Relaxed point defects in Cs3TeSe (P-6)

Each is one defect in a periodic cell, named by the atoms that it adds and removes. Nearby atoms may have rearranged, and its site needn't be the most stable one. Unless it was free, the lattice is the bulk crystal's, which may come from another functional.

One Cs vacancy (Cs35Se12Te12, net moment 0.4 μB), relaxed in r2SCAN+rVV10:
59
Lattice="0 0 11.8306 14.3442 8.2816 0 -14.3442 8.2816 0" pbc="T T T"
Cs 8.681 7.985 0.005
Te 4.776 8.259 0.006
Cs -1.574 3.463 0.087
Cs -10.613 8.035 0.126
Cs 2.493 4.943 0.168
Se -4.77 2.774 1.76
Se -9.464 11.047 1.775
Se 0.026 11.122 1.761
Te 9.601 5.564 2.958
Te -0.095 5.689 2.958
Cs -3.832 5.995 2.958
Cs 5.812 5.993 2.958
Cs -7.25 8.539 2.958
Cs 2.28 8.638 2.958
Cs 11.988 8.671 2.958
Cs -3.229 10.312 2.958
Cs 6.309 10.283 2.958
Te 4.809 13.769 2.958
Cs 1.003 14.394 2.958
Se -9.464 11.047 4.14
Se -4.77 2.774 4.155
Se 0.026 11.122 4.155
Cs 2.493 4.943 5.747
Cs -1.574 3.463 5.828
Cs -10.613 8.035 5.789
Cs -6.988 5.131 5.929
Cs -0.895 7.979 5.931
Cs 8.681 7.985 5.911
Te -4.766 8.323 5.927
Te 4.776 8.259 5.91
Cs -6.42 11.824 5.921
Cs 3.139 11.806 5.923
Cs -2.236 13.347 5.933
Te -0.084 16.483 6.004
Se -4.775 2.807 7.674
Se -9.576 11.02 7.676
Se 0.015 11.017 7.676
Cs 1.49 1.976 8.873
Te -9.561 5.543 8.873
Te 0.034 5.478 8.873
Te 9.5 5.521 8.873
Cs -3.726 5.981 8.873
Cs 5.689 5.953 8.873
Cs 2.285 8.527 8.873
Cs -7.299 8.569 8.873
Cs 11.786 8.579 8.873
Cs -3.273 10.324 8.873
Cs 6.297 10.3 8.873
Cs 1.008 14.214 8.873
Se -4.775 2.807 10.072
Se -9.576 11.02 10.07
Se 0.015 11.017 10.07
Te -0.084 16.483 11.742
Cs -6.988 5.131 11.817
Cs -0.895 7.979 11.815
Te -4.766 8.323 11.819
Cs -6.42 11.824 11.825
Cs 3.139 11.806 11.823
Cs -2.236 13.347 11.813
